Relaxed point defects in Ag2GeSeS2 (Cmc21)

Each is one defect in a periodic cell, named by the atoms that it adds and removes. Nearby atoms may have rearranged, and its site needn't be the most stable one. Unless it was free, the lattice is the bulk crystal's, which may come from another functional.

Pd in place of one Ag atom (Ag15Ge8PdS16Se8, charge +1), relaxed in r2SCAN:
48
Lattice="0 7.1092 -6.6564 0 7.1092 6.6564 11.9394 0 0" pbc="T T T"
Pd 2.119 7.575 -6.102
Se 5.941 8.122 -4.393
S 10.125 8.55 -4.302
S 4.097 4.793 -4.077
S 7.825 4.888 -4.12
S 2.003 8.624 -4.075
Ge 0.003 9.613 -3.699
Ag 1.906 6.179 -3.632
Ge 5.949 5.867 -3.538
Ag 9.856 6.244 -3.38
Ag 7.978 9.59 -3.322
Ag 4.135 9.823 -3.22
Se 0.085 2.44 -1.164
Se 0.067 9.658 -1.22
S 1.844 5.739 -1.059
Se 5.891 5.968 -1.071
S 10.067 5.756 -0.911
S 1.982 12.902 -0.927
S 10.107 12.926 -0.852
S 7.573 2.239 -0.812
S 4.105 9.289 -0.788
S 7.82 9.263 -0.82
S 3.778 1.853 -0.608
Ge 11.932 4.727 -0.403
Ge 0.037 11.911 -0.328
Ge 5.839 1.033 -0.194
Ag 9.832 1.186 -0.183
Ag 3.809 4.374 -0.164
Ge 5.957 8.254 -0.225
Ag 1.997 8.021 -0.068
Ag 9.997 8.143 -0.076
Ag 7.976 4.643 0.018
Ag 8.058 11.634 0.039
Ag 4.006 11.671 0.065
Se 0.038 4.74 2.092
Se 11.845 11.791 2.142
Se 5.889 8.214 2.252
S 4.12 4.942 2.365
S 1.842 8.541 2.383
S 10.053 8.508 2.438
S 7.838 4.889 2.52
Ge 5.974 5.935 3.027
Ge 11.913 9.501 3.033
Ag 2.063 6.207 3.236
Ag 9.9 6.154 3.316
Ag 7.933 9.603 3.352
Ag 3.779 9.632 3.634
Se 6.016 5.935 5.522

Pd in place of one Ag atom (Ag15Ge8PdS16Se8, charge +3), relaxed in r2SCAN:
48
Lattice="0 7.1092 -6.6564 0 7.1092 6.6564 11.9394 0 0" pbc="T T T"
Se 6 8.161 -4.473
S 1.872 8.507 -4.368
S 7.822 4.839 -4.165
S 4.076 4.907 -4.177
S 10.128 8.426 -4.188
Ge 5.972 5.901 -3.611
Ge 11.935 9.538 -3.629
Ag 2.007 6.208 -3.368
Ag 3.98 9.621 -3.374
Ag 9.858 6.08 -3.337
Ag 8.057 9.58 -3.327
Se 5.949 5.991 -1.137
Se 0.073 9.645 -1.145
Se 0.046 2.438 -1.027
S 7.718 2.283 -0.866
S 1.908 5.737 -0.894
S 4.07 9.278 -0.889
S 3.961 2.029 -0.817
S 10.136 5.802 -0.839
S 7.806 9.332 -0.842
S 10.132 12.946 -0.81
S 2.007 12.999 -0.81
Ge 5.941 1.109 -0.288
Ge 5.948 8.266 -0.284
Ge 0.051 11.913 -0.256
Ge 0.04 4.758 -0.239
Ag 9.813 1.142 -0.052
Ag 3.951 4.439 -0.06
Pd 1.931 0.956 0.001
Ag 8.054 4.664 -0.006
Ag 2.006 8.074 -0.01
Ag 9.892 8.184 -0.01
Ag 3.991 11.603 0.002
Ag 8.065 11.713 0
Se 11.932 4.711 2.236
Se 5.934 8.171 2.186
Se 0.018 11.753 2.222
S 4.077 4.872 2.435
S 7.813 4.835 2.489
S 10.12 8.434 2.499
S 1.907 8.47 2.471
Ge 5.955 5.893 3.015
Ge 0.037 9.467 3.075
Ag 2.043 6.123 3.341
Ag 7.993 9.568 3.303
Ag 9.807 6.1 3.365
Ag 3.914 9.713 3.4
Se 5.995 5.976 5.493

Pd in place of one Ag atom (Ag15Ge8PdS16Se8, charge -1), relaxed in r2SCAN:
48
Lattice="0 7.1092 -6.6564 0 7.1092 6.6564 11.9394 0 0" pbc="T T T"
Pd 1.457 7.528 -6.116
Se 5.979 8.186 -4.474
S 4.112 4.904 -4.174
S 7.835 4.904 -4.162
S 10.032 8.51 -4.138
S 1.833 8.647 -4.135
Ge 5.973 5.932 -3.627
Ge 11.867 9.569 -3.552
Ag 2.014 6.226 -3.468
Ag 9.997 6.082 -3.396
Ag 4.039 9.713 -3.335
Ag 7.926 9.696 -3.309
Se 5.941 6.028 -1.143
Se 11.869 9.623 -1.1
Se 0.387 2.28 -0.996
S 1.798 12.911 -0.977
S 10.11 5.617 -0.901
S 1.828 5.761 -0.909
S 9.992 12.877 -0.853
S 4.07 2.079 -0.767
S 7.908 2.152 -0.832
S 4.093 9.337 -0.845
S 7.833 9.26 -0.818
Ge 5.998 1.195 -0.315
Ge 0.043 4.603 -0.298
Ge 5.941 8.291 -0.279
Ge 11.895 11.926 -0.279
Ag 3.893 4.489 -0.163
Ag 10.155 1.064 -0.001
Ag 7.952 4.552 -0.044
Ag 9.948 7.986 -0.041
Ag 1.953 8.121 -0.02
Ag 7.93 11.641 -0.009
Ag 3.873 11.762 -0.027
Se 11.865 4.697 2.182
Se 5.913 8.226 2.197
Se 0.074 11.782 2.163
S 4.114 4.931 2.382
S 10.09 8.486 2.441
S 7.802 4.935 2.455
S 1.845 8.511 2.457
Ge 5.945 5.954 3.02
Ag 2.017 6.122 3.168
Ge 11.927 9.516 3.152
Ag 9.877 6.159 3.332
Ag 7.982 9.611 3.314
Ag 3.89 9.679 3.449
Se 5.96 6.023 5.492

Pd in place of one Ag atom (Ag15Ge8PdS16Se8, atomic moments summing to 0.8 μB), relaxed in r2SCAN:
48
Lattice="0 7.1092 -6.6564 0 7.1092 6.6564 11.9394 0 0" pbc="T T T"
Pd 2.057 7.621 -6.173
Se 5.94 8.141 -4.41
S 10.101 8.528 -4.266
S 4.123 4.811 -4.11
S 7.833 4.906 -4.134
S 1.955 8.643 -4.094
Ge 11.931 9.578 -3.659
Ge 5.96 5.889 -3.555
Ag 1.998 6.184 -3.614
Ag 9.901 6.2 -3.367
Ag 7.964 9.61 -3.335
Ag 4.103 9.807 -3.219
Se 0.004 9.624 -1.181
Se 0.139 2.432 -1.149
Se 5.886 5.991 -1.085
S 1.825 5.755 -1.004
S 10.059 5.724 -0.894
S 1.896 12.881 -0.938
S 10.082 12.905 -0.852
S 7.669 2.218 -0.821
S 4.096 9.31 -0.782
S 7.818 9.263 -0.828
S 3.853 1.899 -0.642
Ge 11.934 4.712 -0.367
Ge 0.008 11.881 -0.311
Ge 5.876 1.087 -0.228
Ag 9.923 1.151 -0.152
Ag 3.809 4.389 -0.18
Ge 5.948 8.271 -0.237
Ag 7.945 4.614 0.008
Ag 1.976 8.058 -0.048
Ag 9.974 8.108 -0.048
Ag 8.037 11.635 0.025
Ag 3.96 11.723 0.036
Se 11.932 4.715 2.121
Se 5.893 8.218 2.238
Se 11.893 11.782 2.163
S 4.132 4.936 2.359
S 1.842 8.521 2.425
S 7.83 4.906 2.509
S 10.052 8.505 2.456
Ge 5.967 5.941 3.029
Ge 11.917 9.505 3.046
Ag 2.047 6.146 3.211
Ag 9.918 6.139 3.312
Ag 7.927 9.622 3.331
Ag 3.833 9.645 3.594
Se 6.008 5.959 5.52

Pd in place of one Ag atom (Ag15Ge8PdS16Se8, charge +2, atomic moments summing to 0.8 μB), relaxed in r2SCAN:
48
Lattice="0 7.1092 -6.6564 0 7.1092 6.6564 11.9394 0 0" pbc="T T T"
Se 5.995 8.161 -4.455
S 1.861 8.496 -4.348
S 4.086 4.91 -4.18
S 7.828 4.867 -4.158
S 10.092 8.463 -4.177
Ge 5.973 5.899 -3.598
Ge 11.926 9.529 -3.633
Ag 9.901 6.091 -3.355
Ag 2.011 6.194 -3.36
Ag 3.983 9.617 -3.372
Ag 8.005 9.631 -3.32
Se 5.932 5.996 -1.123
Se 0.086 9.642 -1.149
Se 0.035 2.452 -1.049
S 7.743 2.25 -0.85
S 1.899 5.723 -0.877
S 10.114 5.778 -0.855
S 4.078 9.283 -0.88
S 3.993 2.031 -0.828
S 7.819 9.293 -0.833
S 10.111 12.91 -0.826
S 1.972 12.99 -0.788
Ge 5.96 1.103 -0.271
Ge 5.951 8.271 -0.274
Ge 0.034 11.909 -0.256
Ge 0.02 4.76 -0.246
Ag 3.949 4.433 -0.06
Pd 1.958 0.992 -0.019
Ag 9.847 1.092 -0.041
Ag 8.01 4.639 -0.017
Ag 2.006 8.065 -0.028
Ag 9.956 8.158 -0.026
Ag 3.997 11.625 -0.014
Ag 8.033 11.67 0.003
Se 0.004 4.698 2.231
Se 5.925 8.174 2.199
Se 0.029 11.761 2.224
S 4.079 4.881 2.442
S 7.825 4.88 2.484
S 1.895 8.471 2.466
S 10.102 8.476 2.478
Ge 5.956 5.895 3.021
Ge 0.031 9.472 3.067
Ag 9.863 6.129 3.338
Ag 7.961 9.588 3.304
Ag 2.034 6.133 3.358
Ag 3.928 9.706 3.382
Se 6.003 5.97 5.505

Mo in place of one Ag atom (Ag15Ge8MoS16Se8, charge +3), loosely relaxed in r2SCAN:
48
Lattice="0 7.1092 -6.6564 0 7.1092 6.6564 11.9394 0 0" pbc="T T T"
Se 6.046 8.155 -4.457
S 1.847 8.409 -4.512
S 7.861 4.915 -4.157
S 10.093 8.506 -4.204
S 4.109 4.886 -4.146
Ge 11.911 9.58 -3.652
Ge 5.987 5.886 -3.584
Ag 2.022 6.097 -3.376
Ag 4.053 9.537 -3.381
Ag 9.935 6.152 -3.333
Ag 8.005 9.662 -3.267
Se 0.098 9.648 -1.182
Se 5.975 6.006 -1.118
Se 0.155 2.378 -0.983
S 7.734 2.195 -0.899
S 10.08 5.678 -0.861
S 1.857 5.785 -0.886
S 4.087 9.323 -0.887
S 9.998 12.863 -0.853
S 3.963 2.149 -0.766
S 7.831 9.28 -0.81
S 1.869 13.132 -0.692
Ge 5.943 8.281 -0.279
Ge 6.008 1.043 -0.229
Ge 0.027 4.834 -0.174
Ge 11.829 11.874 -0.215
Mo 2.038 1.109 -0.118
Ag 3.943 4.635 -0.052
Ag 9.945 8.074 -0.068
Ag 9.826 1.002 -0.024
Ag 7.982 4.537 -0.004
Ag 2.035 8.132 -0.032
Ag 7.878 11.648 0.018
Ag 4.014 11.667 0.03
Se 5.954 8.165 2.194
Se 11.936 11.739 2.229
Se 0.032 4.751 2.27
S 10.088 8.485 2.433
S 4.075 4.83 2.473
S 7.821 4.878 2.48
S 1.88 8.445 2.458
Ge 5.945 5.883 2.978
Ge 0.023 9.437 3.044
Ag 9.833 6.178 3.324
Ag 3.956 9.619 3.298
Ag 7.995 9.651 3.272
Ag 2.135 6.145 3.409
Se 5.919 5.974 5.475

Mo in place of one Ag atom (Ag15Ge8MoS16Se8, charge +1), loosely relaxed in r2SCAN:
48
Lattice="0 7.1092 -6.6564 0 7.1092 6.6564 11.9394 0 0" pbc="T T T"
Se 6.029 8.136 -4.44
S 1.909 8.519 -4.442
S 4.106 4.89 -4.153
S 10.053 8.506 -4.179
S 7.825 4.867 -4.121
Ge 11.916 9.525 -3.656
Ge 5.971 5.898 -3.569
Ag 9.927 6.12 -3.418
Ag 2.025 6.18 -3.426
Ag 4.118 9.576 -3.309
Ag 7.939 9.658 -3.25
Se 0.018 9.621 -1.166
Se 5.895 5.989 -1.093
Se 0.127 2.38 -0.955
S 3.753 2.101 -0.86
S 10.067 5.699 -0.917
S 1.834 5.782 -0.933
S 10.01 12.851 -0.859
S 7.827 2.217 -0.811
S 7.809 9.239 -0.787
S 4.08 9.338 -0.82
S 1.848 13.042 -0.743
Ge 5.938 1.192 -0.274
Ge 0 4.778 -0.263
Ge 11.855 11.853 -0.251
Ge 5.919 8.265 -0.242
Mo 1.954 1.056 -0.071
Ag 1.975 8.137 -0.071
Ag 9.884 0.983 -0.017
Ag 3.85 4.567 -0.005
Ag 7.953 4.608 -0.014
Ag 9.922 8.029 -0.003
Ag 7.941 11.61 0.05
Ag 4.046 11.753 -0.016
Se 0.038 4.694 2.21
Se 5.944 8.161 2.23
Se 0.031 11.722 2.202
S 1.828 8.417 2.436
S 4.092 4.845 2.494
S 7.815 4.879 2.482
S 10.074 8.482 2.475
Ge 5.955 5.884 3.056
Ge 0.004 9.451 3.08
Ag 3.899 9.623 3.232
Ag 9.888 6.116 3.289
Ag 2.078 6.122 3.384
Ag 7.966 9.609 3.365
Se 6.025 6.011 5.506

Mo in place of one Ag atom (Ag15Ge8MoS16Se8, charge -1), loosely relaxed in r2SCAN:
48
Lattice="0 7.1092 -6.6564 0 7.1092 6.6564 11.9394 0 0" pbc="T T T"
Ag 9.851 7.528 -6.162
Se 6.043 8.063 -4.607
S 1.893 8.467 -4.266
S 4.161 4.901 -4.216
S 7.821 4.768 -4.111
S 9.986 8.546 -3.926
Ge 11.896 9.589 -3.655
Ge 6.024 5.917 -3.585
Ag 1.991 6.039 -3.455
Ag 9.971 6.008 -3.427
Ag 4.327 9.567 -3.328
Ag 7.681 9.684 -3.286
Se 0.239 9.664 -1.212
Se 5.907 5.975 -1.096
S 1.76 5.862 -0.969
S 9.987 12.695 -1.027
S 10.053 5.936 -0.891
S 3.434 2.238 -0.841
S 8.448 2.176 -0.824
S 4.156 9.346 -0.834
S 7.805 9.353 -0.797
Se 11.935 1.825 -0.682
S 1.922 12.955 -0.745
Ge 11.836 4.621 -0.568
Ge 6.28 1.736 -0.525
Ge 11.871 11.859 -0.285
Ge 5.989 8.266 -0.24
Ag 10.079 8.334 -0.152
Ag 8.049 4.575 -0.15
Ag 4.218 11.785 -0.098
Ag 3.713 4.656 0.02
Ag 2.105 8.114 0.024
Ag 7.756 11.782 0.024
Mo 1.941 0.923 0.102
Se 0.06 4.66 2.097
Se 0.007 11.661 2.119
Se 5.87 8.177 2.225
S 10.109 8.456 2.344
S 7.801 4.887 2.386
S 4.115 4.84 2.506
S 1.782 8.364 2.461
Ge 5.981 5.898 3.072
Ag 9.935 6.106 3.135
Ge 11.906 9.422 3.27
Ag 3.708 9.726 3.295
Ag 2.009 6.04 3.359
Ag 7.986 9.414 3.365
Se 6.022 6.283 5.448

Mo in place of one Ag atom (Ag15Ge8MoS16Se8, charge -2, atomic moments summing to 0.8 μB), loosely relaxed in r2SCAN:
48
Lattice="0 7.1092 -6.6564 0 7.1092 6.6564 11.9394 0 0" pbc="T T T"
Ag 9.794 7.422 -6.098
Se 6.093 8.068 -4.622
S 4.173 4.905 -4.222
S 1.943 8.515 -4.198
S 7.821 4.75 -4.084
S 9.961 8.616 -3.932
Ge 11.898 9.642 -3.669
Ge 6.031 5.929 -3.587
Ag 1.939 6.08 -3.568
Ag 9.982 6.074 -3.486
Ag 4.37 9.552 -3.33
Ag 7.65 9.727 -3.246
Se 0.199 9.668 -1.211
S 1.786 5.898 -1.064
Se 5.949 5.974 -1.089
S 9.991 12.678 -1.066
S 10.123 5.88 -0.968
S 8.483 2.144 -0.823
S 3.404 2.249 -0.768
S 4.131 9.311 -0.837
S 7.812 9.331 -0.769
S 2.002 12.934 -0.832
Ge 6.302 1.754 -0.612
Ge 11.923 4.53 -0.609
Se 11.931 1.61 -0.519
Ge 11.927 11.894 -0.35
Ag 8.127 4.56 -0.187
Ge 5.977 8.264 -0.233
Ag 10.08 8.215 -0.123
Ag 4.25 11.737 -0.092
Ag 3.714 4.728 0.003
Ag 7.775 11.77 0.049
Ag 2.016 8.098 0.054
Mo 2.013 0.853 0.206
Se 11.932 11.756 2.015
Se 0.04 4.714 2.102
Se 5.824 8.181 2.226
S 7.805 4.903 2.353
S 10.123 8.522 2.35
S 4.123 4.83 2.489
S 1.747 8.456 2.487
Ge 5.98 5.899 3.052
Ag 9.923 6.179 3.116
Ag 2.015 6.097 3.243
Ag 7.97 9.353 3.382
Ge 11.879 9.552 3.386
Ag 3.617 9.805 3.403
Se 6.038 6.269 5.428

Mo in place of one Ag atom (Ag15Ge8MoS16Se8, atomic moments summing to 0.8 μB), loosely relaxed in r2SCAN:
48
Lattice="0 7.1092 -6.6564 0 7.1092 6.6564 11.9394 0 0" pbc="T T T"
Se 6.052 8.076 -4.563
S 1.858 8.453 -4.442
S 4.147 4.886 -4.192
S 7.825 4.787 -4.134
S 10.01 8.561 -3.989
Ge 0.003 9.538 -3.656
Ge 6.012 5.909 -3.596
Ag 2.033 6.104 -3.455
Ag 9.913 6.08 -3.501
Ag 4.282 9.543 -3.319
Ag 7.724 9.688 -3.253
Se 0.187 9.606 -1.176
Se 5.95 5.939 -1.097
S 10.108 5.732 -0.959
S 1.839 5.753 -0.965
Se 11.828 2.369 -0.93
S 10.053 12.732 -0.935
S 8.31 2.141 -0.831
S 3.482 2.226 -0.832
S 4.134 9.308 -0.825
S 7.82 9.263 -0.782
S 1.875 13.018 -0.709
Ge 6.169 1.567 -0.487
Ge 0.002 4.769 -0.265
Ge 11.923 11.816 -0.267
Ag 10.024 8.11 -0.172
Ge 5.967 8.226 -0.231
Mo 1.773 1.087 -0.093
Ag 8.023 4.521 -0.071
Ag 4.133 11.754 -0.07
Ag 3.869 4.63 0.041
Ag 2.081 8.05 -0.026
Ag 7.843 11.68 0.004
Ag 9.953 0.601 0.35
Se 0.023 4.718 2.207
Se 5.886 8.151 2.24
Se 0.031 11.696 2.18
S 10.075 8.476 2.321
S 7.812 4.89 2.428
S 1.809 8.397 2.442
S 4.102 4.826 2.535
Ge 5.97 5.879 3.105
Ge 11.904 9.429 3.084
Ag 9.842 6.188 3.256
Ag 3.818 9.676 3.313
Ag 2.079 6.104 3.412
Ag 7.958 9.475 3.361
Se 6.025 6.157 5.491

Mo in place of one Ag atom (Ag15Ge8MoS16Se8, charge +2, atomic moments summing to 0.9 μB), loosely relaxed in r2SCAN:
48
Lattice="0 7.1092 -6.6564 0 7.1092 6.6564 11.9394 0 0" pbc="T T T"
Se 6.027 8.148 -4.444
S 1.843 8.452 -4.436
S 10.063 8.507 -4.203
S 4.099 4.892 -4.146
S 7.84 4.888 -4.125
Ge 11.891 9.564 -3.656
Ge 5.972 5.884 -3.574
Ag 2.009 6.128 -3.381
Ag 9.938 6.133 -3.387
Ag 4.064 9.556 -3.347
Ag 7.981 9.666 -3.251
Se 0.051 9.639 -1.186
Se 5.93 6.007 -1.108
Se 0.132 2.374 -0.969
S 7.698 2.225 -0.859
S 10.082 5.652 -0.898
S 1.855 5.759 -0.897
S 4.069 9.324 -0.859
S 9.997 12.867 -0.856
S 3.95 2.122 -0.819
S 7.816 9.261 -0.794
S 1.862 13.081 -0.7
Ge 5.923 8.28 -0.266
Ge 5.954 1.068 -0.226
Ge 0.023 4.778 -0.218
Ge 11.835 11.872 -0.242
Mo 2.023 1.081 -0.074
Ag 1.985 8.12 -0.06
Ag 9.802 1.019 -0.041
Ag 3.914 4.596 -0.021
Ag 7.958 4.593 0.005
Ag 9.923 8.019 -0.044
Ag 7.914 11.63 0.049
Ag 4.017 11.688 0.016
Se 0.037 4.726 2.236
Se 5.935 8.167 2.204
Se 0.011 11.723 2.207
S 1.848 8.431 2.441
S 10.078 8.483 2.446
S 4.066 4.844 2.49
S 7.804 4.883 2.49
Ge 5.933 5.891 3.006
Ge 0.008 9.444 3.059
Ag 9.853 6.147 3.306
Ag 3.914 9.623 3.26
Ag 7.973 9.61 3.307
Ag 2.104 6.154 3.427
Se 5.956 5.977 5.496

Mo in place of one Ag atom (Ag15Ge8MoS16Se8, charge -3), loosely relaxed in r2SCAN:
48
Lattice="0 7.1092 -6.6564 0 7.1092 6.6564 11.9394 0 0" pbc="T T T"
Ag 9.813 7.574 -6.117
Se 5.93 7.977 -4.756
S 4.073 4.848 -4.26
S 7.822 4.836 -4.272
S 1.913 8.544 -4.113
S 9.967 8.614 -3.868
Ge 5.956 5.894 -3.652
Ge 11.882 9.629 -3.583
Ag 1.979 6.08 -3.481
Ag 9.908 6.071 -3.461
Ag 7.512 9.74 -3.523
Ag 4.479 9.709 -3.408
Se 5.923 5.894 -1.257
Se 0.174 9.704 -1.15
S 7.711 9.184 -1.064
Ge 6.138 1.405 -0.962
S 1.721 5.792 -0.973
S 4.165 9.216 -0.982
S 9.997 12.76 -1.034
S 10.05 5.884 -0.916
S 1.977 12.996 -0.812
S 8.291 2.128 -0.681
S 3.55 2.18 -0.664
Se 0.082 1.747 -0.584
Ge 11.807 4.535 -0.584
Ge 11.916 11.961 -0.334
Ag 7.958 4.575 -0.201
Ag 9.875 8.335 -0.191
Ag 3.831 4.72 -0.113
Ag 4.073 11.51 -0.078
Ag 2.153 8.105 -0.009
Ge 5.963 8.129 0.008
Ag 7.898 11.413 -0.049
Mo 2.03 0.891 0.268
Se 11.914 11.792 2.039
Se 0.04 4.67 2.106
S 7.759 5.035 2.34
S 10.198 8.482 2.305
S 4.153 4.993 2.415
S 1.796 8.433 2.444
Ag 9.914 6.151 3.135
Se 6.02 8.41 3.055
Ge 5.974 6.022 3.193
Ag 2.015 6.08 3.281
Ge 0 9.535 3.3
Ag 3.676 9.719 3.426
Ag 8.473 9.818 3.522
Se 6.035 5.968 5.587

Ta in place of one Ag atom (Ag15Ge8S16Se8Ta, charge +4), relaxed in r2SCAN:
48
Lattice="0 7.1092 -6.6564 0 7.1092 6.6564 11.9394 0 0" pbc="T T T"
Se 6.046 8.146 -4.443
S 1.832 8.486 -4.438
S 4.112 4.895 -4.174
S 10.028 8.535 -4.19
S 7.865 4.905 -4.141
Ge 5.986 5.881 -3.579
Ge 11.789 9.646 -3.619
Ag 2.001 6.063 -3.443
Ag 9.869 6.192 -3.294
Ag 4.108 9.579 -3.35
Ag 7.93 9.675 -3.228
Se 0.112 9.633 -1.172
Se 5.969 5.997 -1.122
Se 0.082 2.413 -1.048
S 7.754 2.212 -0.906
S 1.869 5.77 -0.941
S 4.088 9.305 -0.882
S 10.023 12.876 -0.865
S 4.009 2.069 -0.775
S 10.077 5.704 -0.838
S 7.831 9.285 -0.788
S 1.871 13.123 -0.687
Ge 5.946 8.27 -0.275
Ge 6.096 0.99 -0.205
Ge 0.035 4.871 -0.185
Ge 11.809 11.843 -0.211
Ta 1.998 1.148 -0.073
Ag 3.938 4.62 -0.07
Ag 9.813 1.006 -0.004
Ag 7.963 4.556 -0.012
Ag 2.088 8.062 -0.013
Ag 9.92 8.079 -0.035
Ag 4.087 11.647 0.005
Ag 7.929 11.656 0.046
Se 5.949 8.163 2.194
Se 11.861 11.746 2.216
Se 0.069 4.78 2.274
S 4.088 4.833 2.45
S 7.827 4.867 2.461
S 10.071 8.435 2.473
S 1.922 8.463 2.453
Ge 0.023 9.404 2.912
Ge 5.957 5.886 2.963
Ag 9.828 6.113 3.313
Ag 7.957 9.637 3.252
Ag 3.991 9.652 3.306
Ag 2.186 6.175 3.406
Se 5.974 5.948 5.46

Ta in place of one Ag atom (Ag15Ge8S16Se8Ta, charge +2), loosely relaxed in r2SCAN:
48
Lattice="0 7.1092 -6.6564 0 7.1092 6.6564 11.9394 0 0" pbc="T T T"
Se 6.072 8.146 -4.454
S 1.883 8.339 -4.51
S 4.125 4.877 -4.158
S 10.058 8.514 -4.219
S 7.872 4.889 -4.119
Ge 11.924 9.514 -3.651
Ge 5.996 5.874 -3.587
Ag 1.998 6.015 -3.359
Ag 4.048 9.511 -3.408
Ag 9.945 6.179 -3.331
Ag 8.009 9.685 -3.252
Se 0.089 9.652 -1.183
Se 5.976 6.013 -1.122
S 7.768 2.22 -0.904
Se 0.125 2.404 -0.907
S 10.085 5.675 -0.856
S 1.861 5.801 -0.863
S 4.073 9.313 -0.907
S 9.996 12.859 -0.91
S 4.086 2.188 -0.782
S 7.813 9.297 -0.797
S 1.894 13.092 -0.715
Ge 5.932 8.288 -0.291
Ta 2.081 1.116 -0.151
Ge 6.061 1.05 -0.228
Ge 11.816 11.867 -0.217
Ge 0.032 4.843 -0.15
Ag 9.976 8.107 -0.141
Ag 9.799 0.956 -0.03
Ag 7.979 4.56 0.017
Ag 3.945 4.676 -0.016
Ag 2.007 8.164 -0.003
Ag 4.043 11.65 0.015
Ag 7.923 11.673 0.052
Se 5.908 8.169 2.184
Se 11.904 11.735 2.245
Se 0.036 4.712 2.276
S 10.081 8.49 2.367
S 4.066 4.834 2.503
S 7.809 4.892 2.487
S 1.821 8.47 2.484
Ge 5.933 5.894 2.983
Ge 11.899 9.483 3.095
Ag 7.979 9.587 3.244
Ag 9.845 6.201 3.272
Ag 3.896 9.615 3.306
Ag 2.101 6.17 3.393
Se 5.95 5.981 5.481

Ta in place of one Ag atom (Ag15Ge8S16Se8Ta), relaxed in r2SCAN:
48
Lattice="0 7.1092 -6.6564 0 7.1092 6.6564 11.9394 0 0" pbc="T T T"
Se 6.039 8.05 -4.567
S 1.918 8.506 -4.31
S 4.128 4.881 -4.16
S 7.804 4.756 -4.089
S 9.974 8.591 -3.951
Ge 6 5.902 -3.564
Ag 9.887 6.104 -3.556
Ge 11.913 9.553 -3.608
Ag 1.972 6.093 -3.515
Ag 4.456 9.615 -3.24
Ag 7.644 9.694 -3.238
Se 5.991 5.955 -1.067
Se 0.178 9.637 -1.142
S 10.118 5.737 -0.986
S 1.834 5.772 -0.986
S 10.014 12.75 -0.974
S 8.379 2.135 -0.809
S 3.458 2.336 -0.845
S 4.133 9.313 -0.789
S 7.813 9.286 -0.768
Se 11.856 2.357 -0.686
S 1.886 13.046 -0.745
Ge 6.232 1.61 -0.491
Ge 11.874 11.847 -0.25
Ge 0.006 4.817 -0.238
Ag 10.014 8.127 -0.207
Ge 5.972 8.24 -0.201
Ag 8.082 4.51 -0.061
Ta 1.85 1.094 0.012
Ag 2.069 8.068 -0.014
Ag 4.236 11.756 -0.023
Ag 3.89 4.754 0.077
Ag 7.839 11.704 0.051
Ag 9.882 0.502 0.444
Se 0.044 4.718 2.226
Se 11.915 11.703 2.164
Se 5.876 8.164 2.263
S 10.054 8.475 2.279
S 7.813 4.889 2.431
S 1.72 8.435 2.438
S 4.113 4.839 2.56
Ge 5.985 5.894 3.112
Ag 9.87 6.195 3.216
Ge 11.82 9.472 3.184
Ag 3.74 9.653 3.26
Ag 2.099 6.161 3.351
Ag 7.976 9.43 3.398
Se 6.057 6.186 5.493

Ta in place of one Ag atom (Ag15Ge8S16Se8Ta, charge -2), loosely relaxed in r2SCAN:
48
Lattice="0 7.1092 -6.6564 0 7.1092 6.6564 11.9394 0 0" pbc="T T T"
Ag 9.679 7.368 -6.064
Se 6.071 8.087 -4.586
S 4.174 4.923 -4.189
S 7.794 4.764 -4.079
S 1.932 8.588 -4.122
S 9.95 8.627 -3.913
Ag 1.975 6.144 -3.627
Ge 11.86 9.662 -3.595
Ge 6.028 5.957 -3.543
Ag 9.944 6.071 -3.469
Ag 4.425 9.641 -3.258
Ag 7.635 9.752 -3.22
S 1.724 5.873 -1.131
Se 5.92 5.981 -1.058
Se 0.219 9.649 -1.147
S 10.002 12.637 -1.086
S 10.038 6.012 -0.964
S 8.506 2.186 -0.775
S 4.135 9.295 -0.786
S 2.046 12.793 -0.828
S 3.364 2.228 -0.742
Ge 11.778 4.542 -0.75
S 7.8 9.383 -0.739
Ge 6.336 1.839 -0.573
Se 11.87 1.471 -0.513
Ge 11.918 11.872 -0.323
Ge 5.997 8.273 -0.202
Ag 8.121 4.612 -0.146
Ag 3.61 4.763 0.035
Ag 10.075 8.311 -0.049
Ag 4.367 11.706 -0.045
Ag 2.047 7.983 0.09
Ag 7.753 11.84 0.052
Ta 1.972 0.762 0.235
Se 11.926 11.798 2.04
Se 0.084 4.659 2.073
Se 5.857 8.206 2.259
S 7.83 4.933 2.399
S 10.131 8.565 2.419
S 4.131 4.876 2.5
S 1.759 8.479 2.489
Ge 5.997 5.924 3.078
Ag 10.037 6.172 3.079
Ag 1.966 6.12 3.273
Ag 7.982 9.387 3.433
Ge 11.911 9.585 3.441
Ag 3.651 9.793 3.399
Se 6.029 6.325 5.448

Ta in place of one Ag atom (Ag15Ge8S16Se8Ta, charge -1, atomic moments summing to 0.7 μB), loosely relaxed in r2SCAN:
48
Lattice="0 7.1092 -6.6564 0 7.1092 6.6564 11.9394 0 0" pbc="T T T"
Ag 9.837 7.523 -6.109
Se 6.044 8.045 -4.612
S 4.141 4.898 -4.179
S 7.795 4.737 -4.08
S 1.937 8.551 -4.12
S 9.974 8.599 -3.871
Ge 6.012 5.914 -3.568
Ge 11.891 9.627 -3.587
Ag 1.945 6.078 -3.537
Ag 9.916 6.061 -3.549
Ag 4.457 9.609 -3.258
Ag 7.614 9.706 -3.269
Se 0.202 9.687 -1.155
Se 5.958 5.967 -1.075
S 1.796 5.847 -1.013
S 10.09 5.796 -0.998
S 9.968 12.726 -1.016
S 8.465 2.139 -0.83
S 3.42 2.295 -0.779
S 4.157 9.337 -0.794
S 7.806 9.315 -0.792
S 1.952 12.97 -0.783
Ge 6.305 1.717 -0.559
Se 11.878 1.991 -0.486
Ge 11.917 4.697 -0.368
Ge 11.873 11.912 -0.296
Ag 10.029 8.159 -0.229
Ge 5.985 8.252 -0.207
Ag 8.077 4.528 -0.119
Ag 4.25 11.786 -0.056
Ag 3.789 4.757 0.04
Ag 2.088 8.1 0.025
Ag 7.777 11.72 0.055
Ta 1.921 0.946 0.19
Se 11.922 11.727 2.074
Se 0.049 4.736 2.222
S 10.088 8.502 2.241
Se 5.844 8.175 2.252
S 7.818 4.899 2.39
S 1.72 8.436 2.448
S 4.138 4.84 2.526
Ge 5.997 5.902 3.089
Ag 9.877 6.237 3.19
Ag 2.101 6.144 3.319
Ge 11.825 9.509 3.295
Ag 3.654 9.72 3.328
Ag 7.999 9.352 3.368
Se 6.061 6.246 5.462
